Relaxed structures from a DFT study of Rh(C2H5)Cl2 adsorbed on Al/Rh-terminated RhAl(110)

They can include metastable forms and reference structures, such as a clean host or a free molecule. Learned potentials proposed many of the starting structures, and made any amorphous part.

A slab (Al32C2Cl2H5Rh33), relaxed in rev-vdW-DF2 with the first 32 atoms held:
74
Lattice="10.3569 0 0 -3.4523 9.7646 0 0 0 25" pbc="T T F"
Rh 0.863 1.221 6
Al 3.452 1.221 6
Rh 6.042 1.221 6
Al 8.631 1.221 6
Al 0 3.662 6
Rh 2.589 3.662 6
Al 5.178 3.662 6
Rh 7.768 3.662 6
Rh -0.863 6.103 6
Al 1.726 6.103 6
Rh 4.315 6.103 6
Al 6.905 6.103 6
Al -1.726 8.544 6
Rh 0.863 8.544 6
Al 3.452 8.544 6
Rh 6.042 8.544 6
Al 0 0 8.114
Rh 2.589 0 8.114
Al 5.178 0 8.114
Rh 7.768 0 8.114
Rh -0.863 2.441 8.114
Al 1.726 2.441 8.114
Rh 4.315 2.441 8.114
Al 6.905 2.441 8.114
Al -1.726 4.882 8.114
Rh 0.863 4.882 8.114
Al 3.452 4.882 8.114
Rh 6.042 4.882 8.114
Rh -2.589 7.324 8.114
Al 0 7.324 8.114
Rh 2.589 7.324 8.114
Al 5.179 7.324 8.114
Rh 0.861 1.218 10.198
Rh 6.014 1.241 10.194
Al 8.623 1.209 10.233
Rh 2.588 3.66 10.221
Rh 7.768 3.662 10.179
Rh -0.835 6.084 10.194
Rh 4.318 6.106 10.196
Al 6.913 6.114 10.234
Al -1.734 8.533 10.233
Rh 0.863 8.545 10.179
Rh 6.042 8.544 10.181
Al 3.46 8.557 10.233
Al 3.442 1.221 10.254
Al 0.004 3.652 10.254
Al 5.174 3.671 10.255
Al 1.736 6.102 10.254
Rh 7.757 0.008 12.242
Rh 9.454 2.416 12.234
Rh 6.084 4.906 12.235
Rh -2.579 7.317 12.242
Rh 2.597 7.372 12.234
Rh -0.874 9.719 12.235
Rh 4.293 2.452 12.299
Rh 0.88 4.865 12.299
Al 5.193 0.006 12.402
Al 6.905 2.427 12.404
Al -1.726 4.898 12.402
Al 3.523 4.984 12.421
Al -0.014 7.318 12.404
Al 1.658 2.345 12.456
Al 5.207 7.365 12.457
Al 6.877 9.726 12.46
Rh 2.632 3.726 14.313
Cl 4.482 2.278 14.706
Cl 0.648 4.986 14.705
H 4.724 5.158 16.029
H 3.261 6.182 16.03
C 2.87 4.066 16.387
C 3.735 5.302 16.488
H 3.335 3.169 16.809
H 1.868 4.197 16.81
H 3.903 5.542 17.556

A slab (Al32C2Cl2H5Rh33), relaxed in rev-vdW-DF2 with the first 32 atoms held:
74
Lattice="10.3569 0 0 -3.4523 9.7646 0 0 0 25" pbc="T T F"
Rh 0.863 1.221 6
Al 3.452 1.221 6
Rh 6.042 1.221 6
Al 8.631 1.221 6
Al 0 3.662 6
Rh 2.589 3.662 6
Al 5.178 3.662 6
Rh 7.768 3.662 6
Rh -0.863 6.103 6
Al 1.726 6.103 6
Rh 4.315 6.103 6
Al 6.905 6.103 6
Al -1.726 8.544 6
Rh 0.863 8.544 6
Al 3.452 8.544 6
Rh 6.042 8.544 6
Al 0 0 8.114
Rh 2.589 0 8.114
Al 5.178 0 8.114
Rh 7.768 0 8.114
Rh -0.863 2.441 8.114
Al 1.726 2.441 8.114
Rh 4.315 2.441 8.114
Al 6.905 2.441 8.114
Al -1.726 4.882 8.114
Rh 0.863 4.882 8.114
Al 3.452 4.882 8.114
Rh 6.042 4.882 8.114
Rh -2.589 7.324 8.114
Al 0 7.324 8.114
Rh 2.589 7.324 8.114
Al 5.179 7.324 8.114
Rh 0.892 1.202 10.194
Rh 6.044 1.224 10.196
Al 8.64 1.232 10.233
Al -0.008 3.65 10.233
Rh 2.589 3.662 10.179
Al 5.187 3.674 10.233
Rh 7.768 3.662 10.181
Rh -0.865 6.1 10.198
Rh 4.288 6.123 10.194
Al 6.897 6.092 10.233
Rh 0.862 8.543 10.221
Rh 6.042 8.544 10.179
Al 3.462 1.219 10.255
Al 1.716 6.103 10.254
Al -1.722 8.534 10.255
Al 3.448 8.553 10.254
Rh 7.811 0.024 12.235
Rh -0.852 2.434 12.242
Rh 4.324 2.49 12.235
Rh 0.852 4.836 12.234
Rh 6.032 4.89 12.242
Rh 7.728 7.298 12.235
Rh 2.568 7.334 12.298
Rh -0.845 9.748 12.299
Al 0.001 0.015 12.402
Al 5.251 0.101 12.421
Al 1.712 2.436 12.404
Al 3.467 4.888 12.402
Al 5.179 7.309 12.404
Al 6.934 2.483 12.457
Al 8.604 4.843 12.46
Al -0.068 7.228 12.455
Rh 0.912 8.607 14.313
Cl 2.386 0.109 14.707
Cl 2.761 7.156 14.704
H 6.487 0.238 16.029
H 5.044 1.29 16.027
C 1.159 8.946 16.385
C 5.5 0.401 16.486
H 1.607 8.04 16.809
H 0.16 9.097 16.809
H 5.671 0.638 17.554

A slab (Al32C2Cl2H5Rh33), relaxed in rev-vdW-DF2 with the first 32 atoms held:
74
Lattice="10.3569 0 0 -3.4523 9.7646 0 0 0 25" pbc="T T F"
Rh 0.863 1.221 6
Al 3.452 1.221 6
Rh 6.042 1.221 6
Al 8.631 1.221 6
Al 0 3.662 6
Rh 2.589 3.662 6
Al 5.178 3.662 6
Rh 7.768 3.662 6
Rh -0.863 6.103 6
Al 1.726 6.103 6
Rh 4.315 6.103 6
Al 6.905 6.103 6
Al -1.726 8.544 6
Rh 0.863 8.544 6
Al 3.452 8.544 6
Rh 6.042 8.544 6
Al 0 0 8.114
Rh 2.589 0 8.114
Al 5.178 0 8.114
Rh 7.768 0 8.114
Rh -0.863 2.441 8.114
Al 1.726 2.441 8.114
Rh 4.315 2.441 8.114
Al 6.905 2.441 8.114
Al -1.726 4.882 8.114
Rh 0.863 4.882 8.114
Al 3.452 4.882 8.114
Rh 6.042 4.882 8.114
Rh -2.589 7.324 8.114
Al 0 7.324 8.114
Rh 2.589 7.324 8.114
Al 5.179 7.324 8.114
Rh 0.865 1.221 10.179
Al 3.45 1.215 10.236
Rh 6.038 1.219 10.185
Al 8.631 1.22 10.234
Rh 2.596 3.669 10.202
Al 5.192 3.652 10.248
Rh 7.776 3.658 10.185
Rh -0.866 6.107 10.197
Al 1.733 6.106 10.244
Rh 4.311 6.11 10.201
Al 6.904 6.094 10.24
Rh 0.867 8.539 10.19
Rh 6.047 8.536 10.197
Al 0.011 3.66 10.263
Al -1.736 8.545 10.262
Al 3.437 8.547 10.269
Rh 7.781 0.031 12.248
Rh 6.12 4.827 12.248
Rh 2.584 0.016 12.254
Rh 4.314 2.397 12.251
Rh 9.499 2.409 12.258
Rh 0.883 4.918 12.278
Rh 7.775 7.24 12.299
Rh 2.517 7.32 12.313
Al 5.14 7.398 12.338
Al 1.712 2.439 12.407
Al 6.915 2.425 12.443
Al -1.664 4.819 12.393
Al 3.554 4.815 12.364
Al -0.064 7.374 12.364
Al -3.438 9.761 12.421
Al 1.738 9.756 12.439
Rh 4.334 6.096 14.3
Cl 6.608 6.838 14.537
Cl 2.009 5.969 14.554
H 4.14 2.812 14.798
H 5.975 4.406 15.471
C 4.068 3.395 15.737
C 4.923 4.641 15.686
H 3.005 3.603 15.92
H 4.425 2.733 16.549
H 4.87 5.232 16.618

A slab (Al32C2Cl2H5Rh33), relaxed in rev-vdW-DF2 with the first 32 atoms held:
74
Lattice="10.3569 0 0 -3.4523 9.7646 0 0 0 25" pbc="T T F"
Rh 0.863 1.221 6
Al 3.452 1.221 6
Rh 6.042 1.221 6
Al 8.631 1.221 6
Al 0 3.662 6
Rh 2.589 3.662 6
Al 5.178 3.662 6
Rh 7.768 3.662 6
Rh -0.863 6.103 6
Al 1.726 6.103 6
Rh 4.315 6.103 6
Al 6.905 6.103 6
Al -1.726 8.544 6
Rh 0.863 8.544 6
Al 3.452 8.544 6
Rh 6.042 8.544 6
Al 0 0 8.114
Rh 2.589 0 8.114
Al 5.178 0 8.114
Rh 7.768 0 8.114
Rh -0.863 2.441 8.114
Al 1.726 2.441 8.114
Rh 4.315 2.441 8.114
Al 6.905 2.441 8.114
Al -1.726 4.882 8.114
Rh 0.863 4.882 8.114
Al 3.452 4.882 8.114
Rh 6.042 4.882 8.114
Rh -2.589 7.324 8.114
Al 0 7.324 8.114
Rh 2.589 7.324 8.114
Al 5.179 7.324 8.114
Rh 0.864 1.22 10.177
Rh 6.041 1.22 10.205
Al 8.644 1.217 10.25
Al 0.008 3.666 10.229
Rh 2.594 3.659 10.192
Al 5.173 3.653 10.246
Rh 7.76 3.666 10.195
Rh -0.863 6.102 10.179
Rh 4.316 6.102 10.202
Al -1.733 8.54 10.229
Rh 0.871 8.54 10.197
Rh 6.037 8.546 10.191
Al 3.458 8.551 10.245
Al 3.44 1.224 10.251
Al 1.726 6.108 10.265
Al 6.906 6.097 10.265
Rh -0.811 2.473 12.236
Rh -0.913 9.73 12.238
Rh 4.292 2.444 12.261
Rh 0.849 4.879 12.255
Rh 5.967 4.865 12.297
Rh -2.573 7.326 12.254
Rh 2.666 7.34 12.295
Rh 4.347 9.753 12.256
Al 10.348 0.01 12.439
Al 1.738 2.43 12.438
Al 7.041 2.461 12.362
Al -1.718 4.901 12.416
Al 3.392 4.893 12.389
Al -0.005 7.302 12.415
Al 5.241 7.311 12.389
Al 1.593 9.743 12.372
Rh 6.057 1.242 14.255
Cl 5.992 3.635 14.541
Cl 2.629 8.603 14.529
H 8.271 2.117 16.215
H 8.267 0.334 16.254
C 6.282 1.232 16.331
C 7.764 1.236 16.632
H 5.762 0.331 16.683
H 5.761 2.131 16.686
H 7.917 1.261 17.729

A slab (Al32C2Cl2H5Rh33), relaxed in rev-vdW-DF2 with the first 32 atoms held:
74
Lattice="10.3569 0 0 -3.4523 9.7646 0 0 0 25" pbc="T T F"
Rh 0.863 1.221 6
Al 3.452 1.221 6
Rh 6.042 1.221 6
Al 8.631 1.221 6
Al 0 3.662 6
Rh 2.589 3.662 6
Al 5.178 3.662 6
Rh 7.768 3.662 6
Rh -0.863 6.103 6
Al 1.726 6.103 6
Rh 4.315 6.103 6
Al 6.905 6.103 6
Al -1.726 8.544 6
Rh 0.863 8.544 6
Al 3.452 8.544 6
Rh 6.042 8.544 6
Al 0 0 8.114
Rh 2.589 0 8.114
Al 5.178 0 8.114
Rh 7.768 0 8.114
Rh -0.863 2.441 8.114
Al 1.726 2.441 8.114
Rh 4.315 2.441 8.114
Al 6.905 2.441 8.114
Al -1.726 4.882 8.114
Rh 0.863 4.882 8.114
Al 3.452 4.882 8.114
Rh 6.042 4.882 8.114
Rh -2.589 7.324 8.114
Al 0 7.324 8.114
Rh 2.589 7.324 8.114
Al 5.179 7.324 8.114
Rh 0.87 1.218 10.182
Rh 6.036 1.223 10.182
Al 8.648 1.22 10.237
Al -0.006 3.655 10.23
Rh 2.596 3.651 10.195
Al 5.181 3.666 10.24
Rh 7.758 3.673 10.187
Rh -0.865 6.105 10.182
Rh 4.302 6.108 10.218
Al -1.719 8.549 10.237
Rh 0.881 8.536 10.194
Al 3.46 8.541 10.248
Rh 6.048 8.531 10.197
Al 3.452 1.22 10.263
Al 1.718 6.109 10.257
Al 6.903 6.1 10.267
Rh 7.794 0.019 12.226
Rh -0.84 2.446 12.25
Rh 0.809 4.857 12.236
Rh 4.375 2.457 12.291
Al 3.322 4.847 12.346
Rh 6.053 4.833 12.283
Rh -2.542 7.333 12.254
Rh 2.593 7.365 12.309
Rh -0.859 9.756 12.252
Al 0.021 0.025 12.443
Al 5.159 0.03 12.385
Al 1.727 2.411 12.443
Al 6.991 2.41 12.368
Al 8.613 4.865 12.442
Al 0.008 7.326 12.409
Al 5.279 7.347 12.438
Rh 4.248 6.098 14.254
Cl 5.028 3.784 14.465
Cl 2.743 7.841 14.747
H 5.803 5.644 16.269
C 4.832 6.159 16.265
H 4.972 7.236 16.431
H 3.653 4.47 16.974
C 3.816 5.535 17.193
H 2.847 6.05 17.153
H 4.181 5.598 18.236
